Relaxed structures from a DFT study of an O vacancy near the interface of SiO2 on Si0.75Ge0.25(001) strained to Si

They can include metastable forms and reference structures, such as a clean host or a free molecule. Learned potentials proposed many of the starting structures, and made any amorphous part.

A periodic cell (Ge20H6O68Si113, charge -2), relaxed in r2SCAN:
207
Lattice="10.8886 0 0 0 10.8886 0 0.5327 0.1803 30.2467" pbc="T T T"
O 2.829 8.196 0.145
O 8.344 2.707 0.243
Si 4.41 4.11 0.639
Si 1.672 7.102 0.595
Si 3.949 9.317 0.629
Si 1.288 1.282 0.717
Si 9.153 9.096 0.743
Si 7.266 1.564 0.761
Si 9.454 3.776 0.846
Si 7.465 7.376 0.762
Si 2.824 5.413 1.844
Si 5.59 8.202 1.937
Si 2.836 0.035 1.965
Si 5.694 2.764 2.048
Si 8.33 5.519 1.966
Si 0.105 8.198 1.962
Si 8.305 10.843 2.087
Si 0.062 2.61 2.183
Si 4.225 1.4 3.318
Si 1.519 4.068 3.317
Si 4.216 6.775 3.253
Si 1.482 9.546 3.339
Si 7.011 4.144 3.394
Si 9.711 6.802 3.37
Si 6.865 9.546 3.4
Si 9.624 1.272 3.514
Si 2.883 8.166 4.645
Si 2.89 2.754 4.702
Ge 5.543 5.441 4.737
Si 8.307 8.182 4.695
Si 8.322 2.749 4.771
Ge 0.149 5.402 4.751
Ge 0.134 10.813 4.835
Ge 5.517 10.902 4.779
Ge 1.534 1.389 6.145
Ge 1.547 6.825 6.118
Ge 6.96 6.835 6.136
Si 4.166 9.491 6.132
Ge 6.941 1.402 6.167
Si 9.674 4.049 6.171
Si 4.202 4.07 6.15
Si 9.615 9.467 6.179
Si 0.136 2.716 7.55
Si 5.558 2.748 7.54
Si 2.878 5.436 7.529
Si 8.316 5.419 7.509
Si 11.009 8.141 7.511
Si 5.556 8.187 7.518
Si 2.856 10.86 7.523
Si 8.3 10.874 7.535
Si 4.198 1.369 8.864
Si 9.648 1.356 8.904
Si 1.524 4.061 8.887
Si 6.968 4.069 8.886
Si 4.215 6.819 8.892
Si 9.661 6.783 8.87
Si 1.483 9.493 8.866
Si 6.924 9.528 8.892
Si 8.308 8.153 10.212
Si 2.892 2.725 10.261
Si 8.309 2.726 10.283
Ge 5.588 5.427 10.268
Ge 11.012 5.398 10.265
Si 2.862 8.192 10.253
Ge 10.999 10.832 10.276
Ge 5.532 10.904 10.275
Si 9.597 9.47 11.648
Ge 1.536 1.344 11.656
Ge 6.92 1.39 11.715
Si 4.242 4.054 11.674
Si 9.662 4.051 11.691
Ge 1.532 6.789 11.661
Ge 6.968 6.835 11.677
Si 4.168 9.546 11.677
Si 11.044 2.685 13.024
Si 2.941 5.422 13.042
Si 10.952 8.101 12.996
Si 5.606 8.279 12.996
Si 8.196 10.763 13.022
Si 8.33 5.431 13.061
Si 2.86 10.891 13.129
Si 5.552 2.768 13.156
Si 9.592 1.276 14.238
Si 4.294 6.902 14.324
Si 1.405 9.44 14.33
Si 1.629 3.976 14.351
Si 6.985 4.147 14.492
Si 9.709 6.729 14.455
Si 7.037 9.341 14.51
Si 4.227 1.374 14.559
Si 10.888 10.786 15.614
Si 8.38 2.665 15.696
Ge 0.276 5.333 15.715
Si 2.831 8.16 15.665
Ge 5.783 5.776 15.821
Ge 5.653 10.831 15.828
Si 3.081 2.947 15.939
Si 8.717 7.957 16.184
O 1.095 0.928 16.276
Si 10.11 3.617 16.961
Si 1.812 6.562 17.036
Si 7.25 1.187 17.126
Si 4.216 4.635 17.069
Si 3.99 9.614 17.061
Si 9.441 9.875 17.215
O 2.351 2.638 17.437
Si 0.844 2.009 17.464
Ge 6.935 7.15 17.543
O 3.026 5.63 17.63
O 8.354 0.118 17.695
H 3.062 10.566 17.731
Si 10.202 7.478 18.145
H 9.67 4.075 18.289
O 0.943 7.201 18.256
O 6.673 2.015 18.41
O 4.997 4.058 18.375
Si 5.355 8.588 18.608
O 10.002 9.094 18.57
O 0.39 1.203 18.79
Si 6.271 3.409 19.119
O 7.545 4.41 19.185
O 9.52 6.415 19.217
Si 7.963 5.979 19.42
O 5.946 9.885 19.442
O 4.783 7.563 19.771
Si 10.975 1.296 20.389
O 5.791 3.121 20.621
O 9.371 1.222 20.702
O 0.636 2.761 20.81
O 4.678 0.779 21.047
O 7.743 6.26 21.018
Si 5.711 10.427 20.956
O 0.802 10.978 21.165
O 3.221 2.95 21.287
Si 4.609 7.7 21.38
Si 4.685 2.334 21.488
O 7.119 10.907 21.538
O 1.641 5.062 21.577
Si 11.142 9.423 21.592
Si 8.695 0.236 21.815
Si 1.743 3.439 21.755
O 3.082 7.353 21.75
O 5.048 9.204 21.803
O 9.482 9.734 21.851
O 5.518 6.655 22.21
Si 7.007 6.086 22.44
Si 2.328 6.165 22.535
O 6.979 4.53 22.913
O 5.184 2.518 23.023
O 0.789 9.378 23.215
O 8.751 0.991 23.258
O 1.394 2.97 23.264
O 3.444 5.306 23.357
O 1.327 6.783 23.63
O 7.671 6.949 23.643
Si 6.183 3.48 23.858
H 1.885 3.342 24.002
Si 0.647 8.139 24.207
O 10.005 7.743 24.49
Si 8.104 1.199 24.702
O 7.181 2.536 24.709
O 5.306 4.354 24.908
Si 3.901 5.141 24.879
Si 8.585 7.213 24.947
O 7.217 10.778 25.133
O 2.724 4.231 25.541
O 4.046 6.58 25.591
O 1.304 8.492 25.646
O 9.317 1.438 25.753
O 8.729 5.803 25.761
O 7.959 8.345 25.943
O 5.449 8.836 25.952
H 2.776 10.539 26.012
Si 6.9 9.553 26.148
O 0.76 2.688 26.393
Si 4.557 7.675 26.667
Si 2.13 9.403 26.679
Si 2.032 3.575 26.839
Si 10.156 2.232 26.869
O 9.367 3.608 27.233
Si 8.978 5.187 27.232
O 3.281 8.426 27.323
O 3.128 2.631 27.559
O 6.933 10.199 27.645
O 5.299 4.168 27.66
O 1.632 4.78 27.828
O 5.426 6.851 27.774
O 1.139 9.989 27.825
O 10.187 6.033 27.937
O 5.375 1.46 27.974
O 10.353 1.191 28.105
O 7.616 5.355 28.081
Si 4.572 2.835 28.247
Si 6.033 5.457 28.34
Si 6.164 0.246 28.716
Si 0.588 5.541 28.793
Si 11.028 10.778 28.814
O 9.92 9.745 29.406
O 1.394 6.748 29.504
O 5.116 10.209 29.537
H 7.711 7.322 29.574
O 7.234 0.951 29.694
O 4.413 3.13 29.835
O 10.932 4.472 29.866
O 5.769 5.372 29.944
H 2.341 2.39 29.956
O 0.928 0.359 30.141

A periodic cell (Ge20H6O68Si113, charge +2), relaxed in r2SCAN:
207
Lattice="10.8886 0 0 0 10.8886 0 0.5327 0.1803 30.2467" pbc="T T T"
O 2.823 8.21 0.141
O 8.342 2.713 0.24
Si 4.427 4.118 0.627
Si 1.672 7.108 0.584
Si 3.947 9.329 0.616
Si 1.284 1.31 0.722
Si 9.141 9.104 0.741
Si 7.266 1.569 0.755
Si 9.448 3.792 0.828
Si 7.452 7.382 0.751
Si 2.83 5.425 1.833
Si 5.584 8.214 1.935
Si 2.833 0.049 1.955
Si 5.693 2.768 2.046
Si 8.321 5.531 1.958
Si 0.1 8.204 1.952
Si 8.3 10.855 2.09
Si 0.056 2.64 2.184
Si 4.217 1.41 3.313
Si 1.51 4.097 3.317
Si 4.208 6.786 3.251
Si 1.473 9.56 3.325
Si 7.003 4.156 3.387
Si 9.701 6.813 3.363
Si 6.852 9.563 3.399
Si 9.619 1.29 3.508
Si 2.868 8.18 4.643
Si 2.877 2.768 4.697
Ge 5.534 5.451 4.731
Si 8.294 8.193 4.694
Ge 5.504 0.03 4.782
Si 8.311 2.762 4.772
Ge 0.138 5.428 4.759
Ge 0.126 10.825 4.825
Ge 1.517 1.402 6.132
Si 4.188 4.085 6.141
Ge 6.942 6.845 6.129
Ge 1.531 6.852 6.127
Si 4.149 9.507 6.13
Ge 6.925 1.418 6.167
Si 9.658 4.067 6.171
Si 9.604 9.485 6.169
Si 11.011 2.725 7.542
Si 5.535 2.764 7.541
Si 2.862 5.449 7.526
Si 8.29 5.435 7.512
Si 5.537 8.195 7.511
Si 10.99 8.172 7.524
Si 2.835 10.882 7.522
Si 8.286 10.886 7.53
Si 4.176 1.383 8.864
Si 9.627 1.372 8.898
Si 1.509 4.066 8.877
Si 6.927 4.091 8.893
Si 4.193 6.835 8.892
Si 9.643 6.795 8.865
Si 1.458 9.539 8.884
Si 6.91 9.532 8.877
Ge 10.995 5.398 10.246
Si 2.825 8.202 10.245
Si 8.285 8.159 10.207
Si 2.869 2.742 10.274
Si 8.28 2.74 10.264
Ge 5.543 5.445 10.293
Ge 5.516 10.905 10.252
Ge 10.976 10.888 10.314
Ge 1.499 6.786 11.645
Si 9.579 9.471 11.636
Si 4.135 9.563 11.642
Ge 1.529 1.398 11.718
Ge 6.882 1.411 11.679
Si 4.195 4.061 11.708
Si 9.638 4.058 11.663
Ge 6.963 6.831 11.685
Si 10.925 8.085 12.982
Si 5.514 8.234 12.958
Si 8.209 10.825 12.973
Si 10.991 2.766 13.085
Si 2.875 5.446 13.088
Si 8.312 5.387 13.062
Si 2.85 10.882 13.131
Si 5.53 2.768 13.151
Si 9.598 1.276 14.252
Si 1.414 9.389 14.298
Si 9.585 6.794 14.438
Si 4.283 6.867 14.368
Si 6.795 9.558 14.371
Si 4.165 1.416 14.537
Si 1.518 4.103 14.465
Si 6.991 4.088 14.499
Si 10.895 10.715 15.542
Si 8.362 2.593 15.735
Si 2.834 8.147 15.693
Si 8.152 8.195 15.679
Ge 5.8 5.705 15.817
Si 3.001 2.967 15.931
Ge 5.56 10.932 15.923
Ge 10.924 5.571 16.082
O 1.072 0.775 16.356
Si 9.383 9.647 16.938
Si 10.068 3.525 17.034
Si 4.287 4.511 17.046
Si 3.956 9.602 17.102
Si 7.337 1.066 17.209
Si 2.014 6.556 17.2
O 2.332 2.578 17.433
Si 0.844 1.931 17.455
Ge 6.939 7.147 17.489
O 3.163 5.536 17.704
O 8.413 10.781 17.663
H 3.021 10.484 17.853
O 10.027 8.617 18.088
Si 10.522 7.068 18.162
O 5.069 3.768 18.258
H 9.647 3.77 18.429
O 6.895 1.87 18.566
O 1.219 7.088 18.559
Si 5.343 8.543 18.6
O 0.442 1.151 18.84
Si 6.345 3.294 19.112
O 7.535 4.397 19.117
O 9.614 6.2 19.178
Si 7.996 5.938 19.357
O 5.927 9.856 19.427
O 4.748 7.541 19.767
Si 10.978 1.428 20.369
O 5.835 3.121 20.62
O 9.406 1.213 20.716
O 0.637 2.851 20.809
O 7.766 6.28 20.937
Si 5.682 10.404 20.931
O 4.716 0.796 21.065
O 0.898 0.249 21.272
O 3.243 2.946 21.254
Si 4.605 7.689 21.378
Si 4.721 2.36 21.499
O 7.145 10.808 21.491
O 1.679 5.078 21.598
Si 8.616 0.35 21.842
Si 1.797 3.464 21.767
O 3.069 7.374 21.787
O 5.014 9.205 21.791
O 9.567 9.861 22.022
O 5.544 6.652 22.168
Si 11.119 10.053 22.183
Si 7.042 6.095 22.388
Si 2.395 6.138 22.579
O 7.018 4.546 22.874
O 5.204 2.568 23.029
O 1.434 2.911 23.238
O 1.031 9.246 23.231
O 8.718 1.072 23.259
O 3.51 5.292 23.368
O 7.735 6.982 23.553
O 1.35 6.718 23.668
Si 6.211 3.536 23.864
H 1.886 3.245 24.023
Si 0.696 8.013 24.332
O 10.009 7.844 24.38
O 7.197 2.591 24.723
Si 8.085 1.246 24.755
O 5.369 4.429 24.913
Si 3.93 5.15 24.92
Si 8.595 7.249 24.9
O 7.209 10.809 25.107
O 2.756 4.208 25.525
O 4.011 6.608 25.595
O 9.353 1.441 25.727
O 8.803 5.856 25.701
O 1.298 8.473 25.718
O 7.978 8.392 25.865
O 5.458 8.835 25.932
H 2.744 10.528 25.991
Si 6.895 9.574 26.137
O 0.783 2.684 26.362
Si 4.569 7.686 26.678
Si 2.147 9.422 26.749
Si 2.051 3.569 26.842
Si 10.179 2.252 26.863
O 9.382 3.634 27.164
Si 9.005 5.216 27.189
O 3.307 8.452 27.347
O 3.139 2.622 27.556
O 5.3 4.171 27.64
O 6.946 10.213 27.623
O 1.638 4.786 27.803
O 5.436 6.85 27.761
O 10.212 6.054 27.894
O 1.139 10.015 27.852
O 5.393 1.464 27.958
O 7.624 5.381 27.997
O 10.352 1.212 28.094
Si 4.586 2.834 28.245
Si 6.05 5.452 28.321
Si 6.172 0.251 28.713
Si 0.596 5.55 28.777
Si 11.01 10.807 28.838
O 9.904 9.765 29.405
O 1.404 6.754 29.486
O 5.123 10.203 29.517
H 7.703 7.331 29.561
O 7.243 0.949 29.689
O 4.425 3.135 29.828
O 10.913 4.482 29.834
O 5.81 5.36 29.926
H 2.339 2.41 29.954
O 0.899 0.395 30.161

A periodic cell (Ge20H6O68Si113, charge +2), relaxed in r2SCAN:
207
Lattice="10.8886 0 0 0 10.8886 0 0.5327 0.1803 30.2467" pbc="T T T"
O 2.815 8.204 0.146
O 8.33 2.719 0.244
Si 1.3 1.26 0.647
Si 4.421 4.116 0.612
Si 1.657 7.107 0.565
Si 3.941 9.327 0.598
Si 7.254 1.572 0.736
Si 7.466 7.383 0.728
Si 9.163 9.117 0.708
Si 9.462 3.778 0.808
Si 2.821 5.419 1.836
Si 5.593 8.208 1.922
Si 2.837 0.051 1.959
Si 8.336 5.534 1.954
Si 0.104 8.22 1.963
Si 0.061 2.583 2.146
Si 5.693 2.781 2.056
Si 8.305 10.856 2.084
Si 4.206 6.792 3.234
Si 4.22 1.418 3.31
Si 1.501 4.07 3.286
Si 1.479 9.573 3.324
Si 7.009 4.169 3.379
Si 9.706 6.823 3.361
Si 6.858 9.561 3.385
Si 9.613 1.296 3.499
Si 2.878 2.777 4.712
Ge 5.543 5.475 4.741
Si 2.878 8.19 4.661
Si 8.303 8.205 4.716
Ge 5.518 0.041 4.785
Si 8.315 2.779 4.789
Ge 0.15 5.422 4.75
Ge 0.13 10.839 4.841
Ge 1.517 1.418 6.144
Si 4.195 4.107 6.141
Ge 1.535 6.851 6.122
Ge 6.944 6.864 6.143
Si 4.162 9.528 6.133
Ge 6.93 1.431 6.171
Si 9.669 4.088 6.173
Si 9.614 9.505 6.184
Si 8.309 5.459 7.539
Si 5.545 8.224 7.546
Si 11.011 8.182 7.547
Si 2.85 10.901 7.548
Si 5.551 2.79 7.563
Si 11.018 2.756 7.576
Si 2.876 5.474 7.556
Si 8.297 10.916 7.564
Si 4.181 1.422 8.877
Si 9.636 1.407 8.927
Si 1.516 4.104 8.902
Si 6.948 4.12 8.909
Si 9.648 6.83 8.89
Si 4.203 6.866 8.919
Si 1.479 9.551 8.898
Si 6.916 9.569 8.903
Ge 5.525 0.062 10.295
Si 2.883 2.779 10.306
Si 8.298 2.786 10.327
Ge 11.009 5.449 10.298
Ge 5.576 5.481 10.325
Si 2.848 8.237 10.31
Si 8.293 8.2 10.254
Ge 11 10.906 10.328
Ge 1.529 1.424 11.711
Ge 6.878 1.464 11.723
Si 4.213 4.117 11.722
Si 9.653 4.117 11.724
Ge 1.511 6.835 11.703
Ge 6.968 6.88 11.73
Si 9.596 9.519 11.668
Si 4.158 9.617 11.703
Si 5.54 8.287 13.046
Si 8.217 10.871 13.016
Si 11.043 2.789 13.098
Si 2.908 5.483 13.123
Si 8.336 5.483 13.142
Si 10.937 8.154 13.051
Si 5.53 2.83 13.205
Si 2.858 10.956 13.179
Si 9.594 1.358 14.259
Si 4.247 6.947 14.429
Si 1.422 9.484 14.354
Si 1.546 4.134 14.476
Si 6.964 4.191 14.534
Si 9.647 6.857 14.542
Si 6.867 9.587 14.46
Si 4.169 1.481 14.605
Si 10.89 10.826 15.599
Si 8.377 2.716 15.73
Si 2.789 8.223 15.784
Si 8.261 8.279 15.836
Ge 11.092 5.503 15.913
Ge 5.763 5.796 15.889
Ge 5.574 10.977 15.949
Si 3.017 3.039 16.02
O 1.057 0.985 16.287
Si 10.065 3.688 17.026
Si 9.417 9.829 17.108
Si 7.299 1.23 17.177
Si 4.199 4.678 17.156
Si 3.977 9.665 17.157
Si 1.802 6.675 17.268
Si 0.787 2.059 17.479
O 2.299 2.674 17.501
Ge 6.969 7.209 17.535
O 3.02 5.679 17.723
O 8.362 10.967 17.661
H 3.05 10.59 17.869
H 9.624 4.046 18.385
O 5.04 4.069 18.4
O 10.022 9.033 18.393
O 6.812 2.092 18.462
O 1.14 7.323 18.612
Si 5.353 8.565 18.661
O 11.143 1.23 18.753
Si 6.338 3.477 19.156
O 7.571 4.541 19.204
O 9.623 6.537 19.298
Si 10.646 7.834 19.322
Si 8.05 6.091 19.442
O 5.982 9.825 19.513
O 4.738 7.517 19.769
Si 10.893 1.139 20.353
O 5.851 3.138 20.635
O 9.307 1.08 20.733
O 0.651 10.612 20.828
O 4.672 0.788 20.992
O 0.675 2.461 20.964
O 7.737 6.404 21.006
Si 5.626 10.382 21.006
O 3.256 2.939 21.219
Si 10.847 9.197 21.287
Si 4.52 7.64 21.384
Si 4.721 2.336 21.464
O 1.554 4.86 21.721
O 3.014 7.15 21.713
O 9.283 9.518 21.655
O 7.012 10.834 21.681
Si 1.787 3.238 21.835
O 4.835 9.187 21.779
Si 8.602 10.984 21.83
O 5.51 6.693 22.227
Si 7.007 6.138 22.435
Si 2.361 5.956 22.6
O 0.707 8.771 22.648
O 6.996 4.568 22.847
O 5.217 2.509 22.994
O 8.879 0.697 23.301
O 1.602 2.677 23.336
O 3.551 5.137 23.333
O 7.704 6.985 23.626
Si 6.263 3.461 23.789
O 1.432 6.579 23.768
H 2.063 3.103 24.065
Si 0.68 7.984 24.056
O 7.334 2.499 24.514
O 10.064 7.691 24.507
Si 8.168 1.123 24.682
O 5.422 4.275 24.916
Si 4.005 5.043 24.874
Si 8.607 7.21 24.947
O 1.404 8.818 25.227
O 7.2 10.788 25.163
O 4.141 6.518 25.505
O 2.82 4.164 25.56
O 9.359 1.411 25.74
O 8.721 5.792 25.742
O 7.994 8.358 25.926
O 5.456 8.819 25.948
H 2.882 10.662 26.095
Si 6.904 9.538 26.152
O 0.761 2.717 26.382
Si 2.137 9.472 26.513
Si 4.534 7.645 26.596
Si 2.047 3.573 26.842
Si 10.164 2.238 26.854
O 3.176 8.36 27.13
O 9.341 3.596 27.224
Si 8.952 5.175 27.215
O 3.089 2.615 27.626
O 1.042 9.924 27.639
O 5.25 4.175 27.657
O 6.935 10.171 27.659
O 1.639 4.815 27.792
O 5.351 6.857 27.775
O 10.157 6.023 27.934
O 5.384 1.466 27.951
O 7.579 5.368 28.048
O 10.374 1.206 28.102
Si 4.562 2.825 28.245
Si 5.996 5.47 28.311
Si 6.157 0.244 28.691
Si 11.062 10.756 28.716
Si 0.579 5.544 28.757
O 9.956 9.762 29.393
O 1.365 6.756 29.499
H 7.711 7.322 29.544
O 5.091 10.224 29.518
O 7.213 0.941 29.7
O 4.45 3.103 29.849
O 10.947 4.466 29.845
O 5.763 5.386 29.932
O 1.075 0.302 29.997
H 2.354 2.451 29.976

A periodic cell (Ge20H6O68Si113, charge +1, net moment 1 μB), relaxed in r2SCAN:
207
Lattice="10.8886 0 0 0 10.8886 0 0.5327 0.1803 30.2467" pbc="T T T"
O 8.335 2.715 0.249
O 2.82 8.206 0.155
Si 4.418 4.112 0.633
Si 1.665 7.105 0.587
Si 3.942 9.329 0.623
Si 1.283 1.298 0.72
Si 9.145 9.107 0.744
Si 7.26 1.568 0.758
Si 9.448 3.789 0.829
Si 7.452 7.385 0.756
Si 2.823 5.422 1.839
Si 5.582 8.214 1.939
Si 2.831 0.048 1.966
Si 8.322 5.531 1.96
Si 0.099 8.205 1.958
Si 5.689 2.767 2.053
Si 8.298 10.855 2.094
Si 0.051 2.63 2.183
Si 4.215 1.411 3.322
Si 1.503 4.092 3.319
Si 4.204 6.786 3.254
Si 1.47 9.561 3.333
Si 7.001 4.157 3.391
Si 9.698 6.814 3.369
Si 6.85 9.563 3.403
Si 9.615 1.29 3.515
Si 2.867 8.182 4.649
Si 2.874 2.771 4.703
Ge 5.532 5.454 4.734
Si 8.293 8.196 4.7
Ge 5.504 0.031 4.788
Si 8.309 2.765 4.777
Ge 0.135 5.427 4.762
Ge 0.124 10.828 4.831
Ge 1.514 1.406 6.14
Si 4.185 4.09 6.147
Ge 6.939 6.85 6.134
Ge 1.529 6.854 6.132
Si 4.147 9.511 6.137
Ge 6.923 1.422 6.174
Si 9.655 4.071 6.178
Si 9.601 9.489 6.177
Si 11.009 2.732 7.549
Si 5.534 2.77 7.547
Si 8.289 5.441 7.518
Si 2.861 5.455 7.532
Si 5.537 8.201 7.518
Si 10.99 8.177 7.53
Si 2.834 10.887 7.528
Si 8.286 10.893 7.537
Si 4.173 1.392 8.871
Si 9.626 1.38 8.906
Si 1.508 4.074 8.885
Si 6.925 4.099 8.9
Si 4.191 6.842 8.899
Si 9.642 6.803 8.871
Si 1.456 9.546 8.891
Si 6.909 9.54 8.884
Si 8.287 8.168 10.213
Si 2.869 2.752 10.28
Si 8.28 2.751 10.273
Ge 10.995 5.409 10.254
Ge 5.542 5.453 10.3
Si 2.825 8.211 10.251
Ge 5.516 10.914 10.257
Ge 10.978 10.898 10.321
Si 9.579 9.483 11.642
Si 4.135 9.574 11.648
Ge 1.525 1.414 11.727
Ge 6.878 1.423 11.687
Si 4.19 4.074 11.717
Si 9.638 4.071 11.672
Ge 1.499 6.799 11.655
Ge 6.963 6.841 11.692
Si 10.928 8.102 12.991
Si 5.517 8.246 12.962
Si 8.208 10.837 12.977
Si 10.994 2.784 13.093
Si 8.313 5.403 13.07
Si 2.874 5.46 13.097
Si 2.852 10.897 13.135
Si 5.526 2.781 13.159
Si 9.596 1.291 14.252
Si 1.42 9.407 14.308
Si 9.589 6.812 14.446
Si 4.288 6.88 14.374
Si 6.797 9.571 14.378
Si 4.161 1.429 14.548
Si 1.51 4.131 14.489
Si 6.988 4.102 14.503
Si 10.903 10.743 15.547
Si 8.363 2.61 15.733
Si 2.847 8.17 15.7
Si 8.157 8.21 15.685
Ge 5.804 5.721 15.826
Si 2.99 2.974 15.943
Ge 5.56 10.944 15.927
Ge 10.935 5.577 16.065
O 1.071 0.822 16.341
Si 9.391 9.669 16.935
Si 10.066 3.548 17.028
Si 4.287 4.518 17.045
Si 3.967 9.617 17.123
Si 7.339 1.082 17.208
Si 2.018 6.578 17.197
O 2.322 2.601 17.443
Si 0.828 1.952 17.476
Ge 6.949 7.164 17.495
O 8.41 10.792 17.649
O 3.158 5.546 17.688
H 3.018 10.506 17.848
O 10.04 8.63 18.071
Si 10.552 7.104 18.215
O 5.073 3.781 18.252
H 9.627 3.813 18.409
O 6.891 1.888 18.552
O 1.247 7.108 18.567
Si 5.366 8.565 18.622
O 0.371 1.18 18.818
Si 6.343 3.305 19.119
O 7.53 4.413 19.105
O 9.624 6.202 19.163
Si 8.002 5.945 19.369
O 5.969 9.865 19.434
O 4.779 7.543 19.765
Si 10.98 1.364 20.405
O 5.827 3.13 20.616
O 9.391 1.246 20.74
O 0.663 2.811 20.797
O 7.79 6.273 20.946
Si 5.72 10.421 20.949
O 4.715 0.791 21.025
O 0.85 0.155 21.185
O 3.251 2.953 21.254
Si 4.623 7.693 21.383
Si 4.715 2.345 21.488
O 7.144 10.875 21.523
O 1.685 5.076 21.583
Si 11.155 9.6 21.693
Si 8.691 0.253 21.83
Si 1.79 3.454 21.758
O 3.094 7.36 21.768
O 5.046 9.205 21.785
O 9.521 9.743 21.792
O 5.565 6.65 22.163
Si 7.056 6.086 22.399
Si 2.382 6.149 22.571
O 7.02 4.532 22.858
O 5.212 2.538 23.014
O 1.436 2.947 23.246
O 0.87 9.303 23.17
O 8.794 0.917 23.289
O 3.502 5.297 23.367
O 1.353 6.759 23.644
O 7.738 6.958 23.575
Si 6.23 3.498 23.839
H 1.915 3.281 24.012
Si 0.681 8.101 24.241
O 10.021 7.782 24.453
Si 8.121 1.188 24.728
O 7.241 2.546 24.658
O 5.375 4.378 24.897
Si 3.947 5.128 24.904
Si 8.601 7.225 24.924
O 7.2 10.794 25.14
O 2.773 4.197 25.535
O 4.057 6.573 25.601
O 1.331 8.537 25.635
O 8.753 5.82 25.731
O 9.339 1.423 25.762
O 7.96 8.359 25.895
O 5.446 8.832 25.954
Si 6.893 9.555 26.15
H 2.803 10.563 26.056
O 0.776 2.69 26.375
Si 4.562 7.671 26.682
Si 2.151 9.424 26.712
Si 2.05 3.568 26.839
Si 10.175 2.24 26.871
O 9.376 3.618 27.204
Si 8.989 5.196 27.21
O 3.281 8.418 27.335
O 3.129 2.621 27.575
O 6.94 10.189 27.648
O 5.295 4.17 27.656
O 1.64 4.787 27.808
O 5.431 6.852 27.787
O 1.133 9.987 27.839
O 10.197 6.042 27.913
O 5.391 1.463 27.967
O 7.622 5.365 28.048
O 10.371 1.212 28.115
Si 4.58 2.831 28.25
Si 6.042 5.454 28.336
Si 6.168 0.244 28.714
Si 0.593 5.544 28.775
Si 11.028 10.791 28.825
O 9.911 9.764 29.414
O 1.393 6.748 29.498
O 5.112 10.212 29.533
H 7.701 7.333 29.568
O 7.235 0.942 29.701
O 4.425 3.125 29.839
O 10.924 4.477 29.847
O 5.793 5.362 29.944
H 2.337 2.41 29.965
O 0.927 0.365 30.156
